Relaxed structures from a DFT study of As on P's site at the In core of the 90° Shockley partial in InP (F-43m)

They can include metastable forms and reference structures, such as a clean host or a free molecule. Learned potentials proposed many of the starting structures, and made any amorphous part.

The defect in the dipole's cell (AsIn288P287, charge +3, net moment 1 μB), relaxed in r2SCAN:
576
Lattice="20.4103 -20.5032 0.021 22.9027 20.5032 -0.0398 0 0 16.707" pbc="T T T"
In 25.907 -13.221 0.006
P 11.417 -10.685 0.012
P 25.879 -10.672 0.005
In 21.087 -9.825 0.004
In 28.274 -9.813 0.007
P 21.129 -7.264 0.01
P 28.298 -7.263 0.011
In 16.314 -6.394 0.01
In 23.541 -6.405 0.008
In 30.695 -6.419 0.029
P 30.775 -3.857 0.013
P 37.69 -3.918 -0.004
P 16.44 -3.827 0.026
P 23.683 -3.843 0.005
In 18.904 -2.994 0.018
In 26.091 -2.961 -0.003
P 19.322 -0.453 0.012
In 21.746 0.44 -0.008
P 36.887 2.936 -0.013
P 22.067 2.985 -0.001
P 15.013 3.111 -0.013
In 17.398 3.919 0.004
In 24.491 3.861 -0.008
P 31.885 6.348 0.033
P 24.596 6.414 -0.004
P 17.442 6.454 0.012
In 34.309 7.233 -0.015
In 19.84 7.292 0
In 27.019 7.253 -0.002
P 12.648 9.826 -0.01
P 19.837 9.838 0.006
P 27.047 9.814 -0.011
In 15.045 10.656 0.036
In 22.234 10.693 -0.011
In 29.467 10.658 0
P 22.172 13.249 -0.021
P 29.43 13.224 -0.028
In 17.391 14.04 -0.005
In 24.574 14.093 -0.033
In 31.87 3.77 0.11
P 15.003 13.197 0.091
In 14.541 0.616 0.232
In 33.179 -3.078 0.289
P 33.934 -0.609 0.897
In 12.007 0.676 1.418
P 36.009 -0.623 1.735
P 12.671 -3.664 2.009
P 30.042 -0.498 2.008
In 25.374 0.442 1.998
In 40.866 0.45 2.022
P 11.464 3.115 1.988
In 6.794 3.855 2.049
In 13.809 4.034 2.001
P 20.837 16.65 2.05
In 23.222 17.512 2.036
P 22.873 20.063 2.017
P 17.639 -17.505 2.078
In 20.047 -16.648 2.08
P 19.919 -14.095 2.085
P 27.105 -14.101 2.083
In 15.029 -13.27 2.092
In 22.322 -13.242 2.085
P 15.032 -10.686 2.091
P 22.286 -10.687 2.088
P 29.45 -10.678 2.092
In 31.855 -9.878 2.096
In 10.211 -9.802 2.103
In 17.459 -9.828 2.094
In 24.684 -9.827 2.091
P 17.506 -7.256 2.104
P 24.716 -7.273 2.092
P 31.839 -7.347 2.099
P 10.217 -7.213 2.088
In 19.937 -6.411 2.1
In 27.113 -6.419 2.092
In 12.639 -6.284 2.055
P 5.168 -3.868 2.075
P 27.217 -3.863 2.082
P 20.083 -3.846 2.11
In 36.51 -3.135 2.1
In 7.582 -3.022 2.077
In 15.221 -2.973 2.11
In 22.515 -2.975 2.09
In 29.614 -3.037 2.097
P 7.145 -0.477 2.091
P 22.922 -0.432 2.072
In 4.715 0.421 2.07
In 18.274 0.441 2.131
P 4.421 2.97 2.059
P 18.503 2.993 2.099
P 25.703 2.986 2.068
In 35.549 3.713 2.074
In 28.163 3.814 2.073
In 20.911 3.86 2.091
P 35.511 6.31 2.063
P 21.002 6.413 2.091
P 28.239 6.38 2.08
P 13.855 6.542 2.085
In 30.675 7.217 2.126
In 9.068 7.291 2.054
In 16.268 7.311 2.094
In 23.406 7.275 2.085
P 16.25 9.844 2.12
P 23.424 9.831 2.08
P 30.699 9.798 2.089
In 18.645 10.685 2.095
In 25.835 10.674 2.075
P 18.584 13.232 2.094
P 25.783 13.234 2.06
In 20.971 14.095 2.072
In 28.195 14.073 2.058
In 34.22 -6.524 2.227
P 15.85 -0.455 2.156
P 33.037 2.88 2.248
P 34.16 -3.989 2.412
In 32.348 0.415 2.648
As 11.052 -0.338 3.806
P 39.579 -0.431 4.04
In 28.819 0.425 4.04
In 37.092 0.43 3.982
In 11.334 -2.97 4.113
P 3.56 -0.467 4.145
P 26.43 -0.442 4.137
In 1.147 0.434 4.137
In 8.403 0.465 4.079
P 7.998 2.996 4.133
P 36.86 2.972 4.142
P 14.935 3.155 4.137
In 39.298 3.841 4.12
In 10.334 3.944 4.099
P 10.277 6.473 4.142
P 29.441 13.237 4.147
P 24.429 16.642 4.129
In 19.638 17.532 4.127
P 21.247 -17.52 4.167
In 23.639 -16.659 4.167
P 16.28 -14.102 4.173
P 23.516 -14.11 4.173
In 25.905 -13.253 4.169
In 18.699 -13.247 4.172
P 11.416 -10.696 4.188
P 18.674 -10.685 4.177
P 25.858 -10.706 4.177
In 28.247 -9.86 4.177
In 13.824 -9.779 4.169
In 21.088 -9.835 4.177
P 21.133 -7.275 4.181
P 28.243 -7.325 4.182
P 13.846 -7.183 4.152
In 30.654 -6.582 4.193
In 8.955 -6.394 4.178
In 16.301 -6.385 4.192
In 23.54 -6.41 4.179
P 30.633 -4.063 4.17
P 23.675 -3.853 4.176
P 37.702 -3.892 4.202
P 8.891 -3.819 4.164
P 16.418 -3.811 4.209
In 3.927 -3.016 4.165
In 18.894 -2.975 4.193
In 26.082 -2.988 4.168
In 21.777 0.437 4.19
In 15.048 0.668 4.226
P 29.354 2.941 4.185
P 22.079 2.984 4.176
In 24.504 3.848 4.16
In 17.382 3.92 4.177
P 31.878 6.34 4.24
P 24.604 6.407 4.168
P 17.425 6.455 4.191
In 34.309 7.218 4.157
In 12.661 7.327 4.178
In 19.833 7.283 4.18
In 27.025 7.253 4.166
P 19.832 9.83 4.181
P 27.052 9.817 4.161
P 12.641 9.854 4.183
In 15.054 10.64 4.218
In 22.23 10.686 4.171
In 29.472 10.665 4.169
P 22.169 13.24 4.16
In 17.393 14.058 4.189
In 24.57 14.085 4.15
P 19.325 -0.434 4.261
In 31.851 3.763 4.331
P 15.023 13.173 4.269
In 32.919 -3.117 4.491
P 32.243 -0.631 5.129
P 30.164 -0.631 5.952
P 36.125 -0.496 6.127
In 40.826 0.439 6.133
In 12.638 -6.312 6.247
P 12.666 -3.697 6.218
In 29.575 -3.123 6.243
In 7.592 -2.995 6.249
P 7.202 -0.443 6.163
In 4.761 0.422 6.195
In 11.419 0.666 6.159
P 4.433 2.97 6.223
P 11.495 3.156 6.239
In 28.127 3.844 6.247
In 6.801 3.86 6.218
P 35.56 6.399 6.248
In 9.071 7.297 6.227
P 25.791 13.235 6.239
In 20.973 14.103 6.246
In 28.203 14.078 6.236
P 20.833 16.66 6.219
In 23.22 17.521 6.215
P 22.862 20.071 6.171
P 17.615 -17.512 6.252
In 20.032 -16.658 6.253
P 19.908 -14.102 6.263
P 27.11 -14.096 6.252
In 22.313 -13.251 6.261
In 15.072 -13.224 6.262
P 15.048 -10.653 6.253
P 22.277 -10.694 6.268
P 29.453 -10.67 6.266
In 31.853 -9.853 6.297
In 10.211 -9.808 6.279
In 17.475 -9.819 6.264
In 24.676 -9.836 6.263
P 17.52 -7.254 6.266
P 24.703 -7.283 6.27
P 31.84 -7.32 6.305
P 10.212 -7.219 6.268
In 19.947 -6.411 6.268
In 27.101 -6.446 6.272
P 5.182 -3.861 6.254
P 20.091 -3.851 6.269
P 27.181 -3.895 6.268
In 22.521 -2.983 6.268
In 36.504 -3.041 6.273
In 15.188 -2.933 6.28
P 22.926 -0.442 6.277
In 18.112 0.458 6.337
In 25.343 0.456 6.255
P 18.482 2.997 6.272
P 25.683 2.997 6.26
In 35.644 3.839 6.272
In 20.906 3.852 6.262
In 13.899 3.979 6.307
P 21.001 6.409 6.267
P 28.227 6.402 6.263
P 13.855 6.499 6.263
In 30.661 7.242 6.306
In 16.262 7.302 6.292
In 23.41 7.268 6.257
P 16.249 9.837 6.308
P 23.429 9.827 6.257
P 30.692 9.815 6.266
In 18.647 10.674 6.272
In 25.84 10.672 6.251
P 18.593 13.219 6.268
In 34.233 -6.513 6.372
P 15.558 -0.363 6.445
P 33.223 2.94 6.428
P 34.186 -3.973 6.487
In 33.844 0.465 6.817
P 10.579 -0.496 8.204
In 29.119 0.433 8.194
In 37.364 0.406 8.161
P 21.251 -17.522 8.335
In 23.644 -16.661 8.33
P 23.526 -14.106 8.343
In 25.909 -13.22 8.33
P 25.88 -10.671 8.347
In 13.834 -9.801 8.346
P 13.87 -7.218 8.319
In 16.313 -6.393 8.349
P 8.852 -3.844 8.349
P 16.438 -3.824 8.336
In 3.954 -2.992 8.347
In 11.283 -3.001 8.286
In 26.091 -2.961 8.35
P 3.624 -0.437 8.314
P 26.626 -0.434 8.268
P 39.755 -0.448 8.265
In 1.164 0.43 8.301
In 21.741 0.443 8.342
In 8.195 0.454 8.319
P 36.888 2.937 8.34
P 7.968 3.003 8.311
P 29.389 2.971 8.313
In 24.49 3.863 8.347
In 39.3 3.855 8.314
In 10.301 3.97 8.345
P 10.267 6.493 8.319
In 34.309 7.233 8.342
P 27.048 9.818 8.345
In 22.242 10.702 8.346
P 29.431 13.229 8.33
P 22.181 13.258 8.336
In 24.583 14.103 8.327
P 24.452 16.662 8.305
In 19.638 17.501 8.315
P 16.283 -14.088 8.354
In 18.702 -13.237 8.354
P 11.416 -10.686 8.372
P 18.672 -10.675 8.357
In 21.087 -9.825 8.356
In 28.274 -9.809 8.35
P 21.129 -7.264 8.362
P 28.298 -7.26 8.36
In 8.941 -6.411 8.358
In 23.541 -6.405 8.359
In 30.696 -6.419 8.382
P 30.775 -3.857 8.366
P 37.692 -3.916 8.351
P 23.683 -3.843 8.359
In 18.902 -2.994 8.355
P 19.313 -0.452 8.373
P 22.066 2.987 8.355
P 15.041 3.135 8.382
In 17.42 3.938 8.38
P 31.884 6.348 8.39
P 24.597 6.416 8.352
P 17.454 6.471 8.375
In 12.667 7.307 8.356
In 19.851 7.303 8.36
In 27.02 7.256 8.353
P 12.651 9.833 8.353
P 19.845 9.848 8.362
In 15.049 10.66 8.398
In 29.467 10.661 8.355
P 15.004 13.201 8.448
In 17.393 14.043 8.352
In 31.869 3.77 8.465
In 33.179 -3.078 8.643
In 14.535 0.648 8.628
P 33.932 -0.609 9.251
In 12.051 0.651 9.918
P 36.007 -0.621 10.088
P 12.745 -3.735 10.317
P 22.885 20.067 10.349
P 17.643 -17.502 10.428
In 20.052 -16.646 10.426
P 19.921 -14.093 10.436
P 27.095 -14.062 10.421
In 15.031 -13.266 10.443
In 22.325 -13.241 10.43
P 15.031 -10.682 10.44
P 22.286 -10.686 10.439
P 29.447 -10.655 10.44
In 17.457 -9.821 10.445
In 24.685 -9.829 10.437
P 24.715 -7.274 10.444
P 10.226 -7.201 10.444
In 27.111 -6.418 10.443
In 12.663 -6.328 10.397
P 27.215 -3.862 10.436
P 5.216 -3.834 10.441
In 22.508 -2.974 10.44
In 15.268 -2.945 10.432
P 30.041 -0.497 10.362
P 22.918 -0.432 10.421
In 4.769 0.431 10.429
In 25.37 0.443 10.35
In 40.875 0.454 10.366
P 4.41 2.975 10.407
P 25.704 2.987 10.421
P 11.455 3.09 10.401
In 35.55 3.714 10.428
In 28.163 3.817 10.427
In 6.759 3.903 10.37
In 13.818 4.001 10.429
P 35.513 6.311 10.417
P 21.008 6.416 10.449
P 28.24 6.384 10.435
In 9.061 7.319 10.399
In 23.411 7.282 10.443
P 23.434 9.84 10.437
P 30.701 9.806 10.443
In 25.845 10.69 10.432
P 18.586 13.23 10.449
P 25.805 13.253 10.418
In 20.972 14.096 10.427
In 28.219 14.104 10.42
P 20.839 16.651 10.405
In 23.224 17.515 10.391
In 31.856 -9.869 10.455
In 10.211 -9.793 10.462
P 31.839 -7.339 10.454
P 17.501 -7.248 10.451
In 19.933 -6.407 10.45
P 20.074 -3.842 10.456
In 36.51 -3.132 10.454
In 7.637 -2.966 10.465
In 29.612 -3.036 10.45
P 7.241 -0.409 10.502
P 15.861 -0.444 10.521
In 18.249 0.44 10.498
P 18.515 2.989 10.462
In 20.914 3.862 10.453
P 13.855 6.518 10.454
In 30.676 7.223 10.482
In 16.265 7.299 10.463
P 16.25 9.835 10.478
In 18.644 10.682 10.452
In 34.221 -6.52 10.583
P 33.038 2.88 10.602
P 34.16 -3.986 10.767
In 32.347 0.415 11.003
P 12.227 -0.429 12.264
In 37.095 0.432 12.333
P 39.582 -0.429 12.384
In 28.817 0.426 12.393
P 21.241 -17.518 12.518
In 23.63 -16.65 12.516
P 16.281 -14.097 12.526
P 23.511 -14.103 12.524
In 18.701 -13.242 12.523
In 25.898 -13.242 12.522
P 11.42 -10.695 12.541
P 18.673 -10.679 12.529
P 25.854 -10.697 12.53
In 28.242 -9.851 12.53
In 13.83 -9.784 12.526
In 21.089 -9.832 12.529
P 21.128 -7.271 12.534
P 28.24 -7.316 12.535
P 13.855 -7.194 12.514
In 30.652 -6.577 12.547
In 16.303 -6.374 12.544
In 23.538 -6.412 12.532
In 9.016 -6.293 12.534
P 30.632 -4.059 12.524
P 23.668 -3.853 12.529
P 9.043 -3.677 12.524
In 3.933 -3.008 12.518
In 18.889 -2.971 12.547
In 26.077 -2.989 12.522
In 11.588 -2.932 12.461
P 3.553 -0.459 12.476
P 26.427 -0.442 12.489
In 1.14 0.437 12.475
In 21.776 0.437 12.544
P 29.355 2.942 12.538
P 14.926 2.989 12.492
P 22.088 2.984 12.532
P 36.864 2.973 12.494
P 7.923 3.13 12.489
In 39.301 3.845 12.471
In 17.327 3.852 12.536
In 24.51 3.855 12.515
In 10.298 4.005 12.475
P 17.411 6.404 12.547
P 24.615 6.416 12.522
P 10.264 6.525 12.488
In 34.311 7.22 12.511
In 12.664 7.33 12.539
In 19.812 7.262 12.535
In 27.035 7.271 12.519
P 19.828 9.814 12.535
P 27.074 9.84 12.515
P 12.643 9.857 12.538
In 22.225 10.68 12.525
In 29.495 10.708 12.523
P 22.171 13.237 12.514
P 29.496 13.293 12.502
In 17.393 14.058 12.542
In 24.571 14.088 12.503
P 24.435 16.645 12.482
In 19.636 17.534 12.478
P 37.701 -3.892 12.554
P 16.418 -3.804 12.562
P 19.334 -0.436 12.612
In 14.671 0.432 12.593
In 8.264 0.622 12.611
P 31.88 6.342 12.593
In 15.055 10.64 12.573
P 15.024 13.173 12.623
In 31.852 3.764 12.684
In 32.918 -3.114 12.845
P 32.242 -0.629 13.484
In 10.951 0.648 14.135
P 30.163 -0.629 14.305
P 36.128 -0.494 14.479
In 40.819 0.44 14.481
P 22.852 20.07 14.511
P 17.613 -17.511 14.605
In 20.029 -16.655 14.607
P 19.908 -14.099 14.616
P 27.093 -14.063 14.622
In 15.074 -13.221 14.619
In 22.314 -13.248 14.618
P 22.277 -10.692 14.622
P 29.447 -10.652 14.621
P 15.048 -10.649 14.616
In 10.213 -9.798 14.626
In 17.474 -9.813 14.62
In 24.677 -9.838 14.623
In 31.85 -9.847 14.648
P 24.701 -7.284 14.625
P 10.224 -7.207 14.62
P 17.515 -7.247 14.624
In 19.944 -6.408 14.625
In 27.1 -6.447 14.629
In 12.656 -6.325 14.621
P 5.198 -3.858 14.598
P 27.179 -3.895 14.622
P 20.083 -3.848 14.629
P 12.722 -3.728 14.631
In 29.573 -3.122 14.597
In 7.613 -2.983 14.585
In 22.515 -2.983 14.623
In 36.504 -3.04 14.626
P 7.056 -0.46 14.573
P 22.928 -0.443 14.631
In 4.654 0.436 14.574
In 25.343 0.456 14.608
P 4.399 2.984 14.586
P 18.486 2.98 14.623
P 25.686 2.997 14.614
P 11.432 3.098 14.551
In 20.9 3.847 14.612
In 28.129 3.847 14.6
In 35.647 3.839 14.625
In 6.757 3.901 14.612
In 13.847 3.898 14.586
P 13.838 6.44 14.607
P 21 6.404 14.619
P 28.231 6.406 14.615
P 35.563 6.399 14.6
In 9.06 7.318 14.583
In 16.24 7.271 14.633
In 23.408 7.267 14.608
P 23.43 9.826 14.609
P 30.697 9.823 14.617
In 18.637 10.66 14.622
In 25.842 10.674 14.602
P 18.588 13.208 14.619
P 25.796 13.236 14.589
In 20.966 14.097 14.597
In 28.209 14.083 14.584
P 20.827 16.655 14.569
In 23.211 17.519 14.562
P 31.84 -7.315 14.658
In 34.233 -6.51 14.725
In 15.225 -2.926 14.667
In 18.095 0.442 14.678
In 30.663 7.249 14.657
P 16.24 9.812 14.658
P 34.186 -3.971 14.84
P 15.615 -0.379 14.803
P 33.225 2.94 14.781
In 33.846 0.466 15.169
P 10.53 -0.458 16.387
In 29.119 0.433 16.548
In 37.366 0.405 16.515
In 11.261 -2.94 16.621
P 26.627 -0.435 16.622
P 39.757 -0.448 16.619
In 10.274 3.966 16.638
P 21.239 -17.521 16.695
In 23.631 -16.656 16.703
P 16.284 -14.089 16.71
P 23.522 -14.102 16.705
In 18.702 -13.237 16.708
P 18.673 -10.675 16.711
In 13.832 -9.796 16.712
P 13.868 -7.211 16.704
In 8.941 -6.414 16.707
P 8.85 -3.85 16.689
In 3.938 -3.005 16.683
P 3.551 -0.455 16.684
In 1.114 0.429 16.661
In 8.159 0.422 16.674
P 7.949 2.981 16.664
P 29.39 2.971 16.666
In 39.299 3.854 16.669
P 10.255 6.49 16.663
In 12.658 7.298 16.683
P 24.437 16.652 16.65
In 19.637 17.499 16.667
